Relaxed structures: P-4m2 InGaSb2(001) [zincblende (100)] on Fm-3m NaF(100)

2 cells of InGaSb2(001) on 4 of NaF(100), with [110] along [011]; the film is strained by +2.3% and +2.3% in the plane and −2.3% along its normal. The learned potential PET-MAD placed the film on the substrate, for up to three pairs of terminations. DFT then relaxed up to 6 Å on each side of the interface, with the rest of the substrate held and the rest of the film rigid, and the same atoms of each slab alone.

The interface (32 F, 8 Ga, 8 In, 32 Na and 16 Sb atoms), relaxed in r2SCAN+rVV10:
96
Lattice="6.4288 0 0 0 6.4288 0 0 0 56" pbc="T T F"
Na 1.608 1.605 7.332
Na 4.822 1.605 7.332
F 0.002 3.213 7.296
F 3.216 3.213 7.296
Na 1.608 4.819 7.332
Na 4.822 4.819 7.332
F 0.002 6.427 7.296
F 3.216 6.427 7.296
Na 0.006 0.003 9.607
Na 3.22 0.003 9.607
F 1.615 1.611 9.613
F 4.829 1.611 9.613
Na 0.006 3.217 9.607
Na 3.22 3.217 9.607
F 1.615 4.825 9.613
F 4.829 4.825 9.613
F 0 0 11.901
F 3.214 0 11.901
Na 1.607 1.607 11.901
Na 4.822 1.607 11.901
F 0 3.214 11.901
F 3.214 3.214 11.901
Na 1.607 4.822 11.901
Na 4.822 4.822 11.901
Na 0 0 14.174
Na 3.214 0 14.174
F 1.607 1.607 14.174
F 4.822 1.607 14.174
Na 0 3.214 14.174
Na 3.214 3.214 14.174
F 1.607 4.822 14.174
F 4.822 4.822 14.174
F 0 0 16.447
F 3.214 0 16.447
Na 1.607 1.607 16.447
Na 4.822 1.607 16.447
F 0 3.214 16.447
F 3.214 3.214 16.447
Na 1.607 4.822 16.447
Na 4.822 4.822 16.447
Na 3.211 0.001 18.735
Na 6.427 0.001 18.741
F 1.604 1.609 18.741
F 4.819 1.609 18.74
Na 3.211 3.216 18.741
Na 6.426 3.216 18.735
F 1.604 4.823 18.725
F 4.819 4.823 18.741
Na 1.602 1.611 21.036
Na 4.815 1.61 21.003
F 0.018 3.241 21.034
Na 1.602 4.824 20.978
Na 4.815 4.824 21.036
F 3.185 6.408 21.035
F 3.185 3.241 21.055
F 0.018 6.407 21.053
F 4.814 1.61 23.191
F 1.598 1.612 23.262
F 4.813 4.827 23.263
Na 3.249 0.047 23.354
Na 6.36 0.064 23.405
Na 3.267 3.157 23.418
Na 6.377 3.175 23.353
F 1.596 4.826 23.912
Ga 1.57 4.846 25.996
Sb 3.335 0.204 26.533
Sb 6.211 3.08 26.531
In 1.557 1.64 28.261
In 4.772 4.855 28.261
Sb 6.381 0.032 29.93
Sb 3.165 3.247 29.929
Ga 4.775 1.641 31.371
Ga 1.561 4.855 31.371
Sb 3.164 0.038 32.824
Sb 6.378 3.252 32.824
In 1.555 1.642 34.492
In 4.769 4.856 34.492
Sb 6.379 0.034 36.158
Sb 3.164 3.248 36.158
Ga 4.775 1.641 37.612
Ga 1.561 4.855 37.612
Sb 3.164 0.038 39.065
Sb 6.378 3.252 39.065
In 1.555 1.642 40.733
In 4.769 4.856 40.733
Sb 6.379 0.034 42.399
Sb 3.164 3.248 42.399
Ga 4.775 1.641 43.853
Ga 1.561 4.855 43.853
Sb 3.163 0.041 45.291
Sb 6.38 3.252 45.287
In 1.552 1.646 46.98
In 4.772 4.856 46.974
Ga 4.759 1.63 48.72
Sb 2.997 3.418 48.72
Sb 0.114 6.295 48.722

The strained slab of P-4m2 InGaSb2(001) [zincblende (100)] alone (8 Ga, 8 In and 16 Sb atoms), relaxed in r2SCAN+rVV10:
32
Lattice="6.4288 0 0 0 6.4288 0 0 0 35.84" pbc="T T F"
Sb 3.316 0.214 6.785
Sb 6.193 3.091 6.784
Ga 1.541 4.867 6.805
In 1.537 1.65 8.56
In 4.753 4.864 8.559
Sb 6.359 0.042 10.241
Sb 3.149 3.252 10.241
Ga 4.752 1.644 11.682
Ga 1.537 4.859 11.682
Sb 3.14 0.041 13.134
Sb 6.355 3.256 13.134
In 1.532 1.645 14.803
In 4.746 4.86 14.803
Sb 6.355 0.037 16.468
Sb 3.141 3.251 16.468
Ga 4.752 1.644 17.923
Ga 1.537 4.859 17.923
Sb 3.14 0.041 19.375
Sb 6.355 3.256 19.375
In 1.532 1.645 21.044
In 4.746 4.86 21.044
Sb 6.355 0.037 22.709
Sb 3.141 3.251 22.709
Ga 4.752 1.644 24.164
Ga 1.537 4.859 24.164
Sb 3.14 0.044 25.602
Sb 6.357 3.255 25.598
In 1.529 1.649 27.291
In 4.749 4.859 27.284
Ga 4.736 1.634 29.031
Sb 2.974 3.421 29.03
Sb 0.091 6.298 29.032

The interface (32 F, 8 Ga, 8 In, 32 Na and 16 Sb atoms), relaxed in r2SCAN+rVV10:
96
Lattice="6.4288 0 0 0 6.4288 0 0 0 56" pbc="T T F"
F 0.002 3.213 7.415
F 3.216 3.213 7.415
F 0.002 6.427 7.415
F 3.216 6.427 7.415
Na 1.608 1.605 7.451
Na 4.822 1.605 7.451
Na 1.608 4.819 7.451
Na 4.822 4.819 7.451
Na 0.006 0.003 9.725
Na 3.22 0.003 9.725
F 1.615 1.611 9.731
F 4.829 1.611 9.731
Na 0.006 3.217 9.725
Na 3.22 3.217 9.725
F 1.615 4.825 9.731
F 4.829 4.825 9.731
F 0 0 12.019
F 3.214 0 12.019
Na 1.607 1.607 12.019
Na 4.822 1.607 12.019
F 0 3.214 12.019
F 3.214 3.214 12.019
Na 1.607 4.822 12.019
Na 4.822 4.822 12.019
Na 0 0 14.292
Na 3.214 0 14.292
F 1.607 1.607 14.292
F 4.822 1.607 14.292
Na 0 3.214 14.292
Na 3.214 3.214 14.292
F 1.607 4.822 14.292
F 4.822 4.822 14.292
F 0 0 16.565
F 3.214 0 16.565
Na 1.607 1.607 16.565
Na 4.822 1.607 16.565
F 0 3.214 16.565
F 3.214 3.214 16.565
Na 1.607 4.822 16.565
Na 4.822 4.822 16.565
Na 0.002 0.004 18.856
Na 3.212 0.005 18.855
F 1.607 1.609 18.851
F 4.822 1.609 18.855
Na 0.002 3.214 18.856
Na 3.212 3.214 18.856
F 1.607 4.824 18.855
F 4.822 4.824 18.852
Na 1.608 1.61 21.138
Na 4.82 1.611 21.147
Na 1.608 4.826 21.149
Na 4.822 4.827 21.114
F 0.018 0.022 21.153
F 3.197 0.022 21.154
F 0.018 3.201 21.153
F 3.196 3.201 21.152
F 4.822 4.827 23.312
F 4.821 1.615 23.39
F 1.606 4.828 23.391
Na 3.257 3.263 23.475
Na 6.377 3.272 23.458
Na 3.266 6.383 23.467
Na 6.385 6.393 23.476
F 1.606 1.614 23.81
In 1.587 1.633 26.178
Sb 3.461 3.521 26.749
Sb 6.127 6.187 26.749
Ga 4.795 1.64 28.261
Ga 1.579 4.854 28.261
Sb 3.177 0.043 29.733
Sb 6.41 3.238 29.734
In 1.578 1.64 31.394
In 4.792 4.854 31.394
Sb 6.402 0.031 33.06
Sb 3.187 3.246 33.06
Ga 4.798 1.639 34.514
Ga 1.583 4.853 34.514
Sb 3.187 0.035 35.967
Sb 6.401 3.25 35.967
In 1.578 1.64 37.635
In 4.792 4.854 37.635
Sb 6.402 0.031 39.301
Sb 3.187 3.246 39.301
Ga 4.798 1.639 40.755
Ga 1.583 4.853 40.755
Sb 3.187 0.035 42.208
Sb 6.401 3.25 42.208
In 1.578 1.64 43.876
In 4.792 4.854 43.876
Sb 6.388 0.018 45.532
Sb 3.2 3.26 45.534
Ga 4.792 1.633 47.027
Ga 1.575 4.851 47.031
Sb 2.893 0.325 48.545
Sb 0.262 2.949 48.545
In 4.785 4.846 48.623

The strained slab of P-4m2 InGaSb2(001) [zincblende (100)] alone (8 Ga, 8 In and 16 Sb atoms), relaxed in r2SCAN+rVV10:
32
Lattice="6.4288 0 0 0 6.4288 0 0 0 35.84" pbc="T T F"
In 1.576 1.645 6.758
Sb 3.471 3.541 6.997
Sb 6.109 6.179 6.998
Ga 4.788 1.645 8.544
Ga 1.573 4.859 8.543
Sb 3.174 0.043 10.03
Sb 6.403 3.243 10.03
In 1.572 1.641 11.685
In 4.786 4.855 11.685
Sb 6.395 0.032 13.351
Sb 3.181 3.247 13.351
Ga 4.792 1.64 14.805
Ga 1.577 4.854 14.805
Sb 3.18 0.036 16.258
Sb 6.395 3.251 16.258
In 1.572 1.641 17.926
In 4.786 4.855 17.926
Sb 6.395 0.032 19.592
Sb 3.181 3.247 19.592
Ga 4.792 1.64 21.046
Ga 1.577 4.854 21.046
Sb 3.18 0.036 22.499
Sb 6.395 3.251 22.499
In 1.572 1.641 24.167
In 4.786 4.855 24.167
Sb 6.382 0.019 25.823
Sb 3.194 3.261 25.825
Ga 4.786 1.634 27.317
Ga 1.569 4.852 27.322
Sb 2.887 0.326 28.836
Sb 0.256 2.95 28.835
In 4.779 4.846 28.914
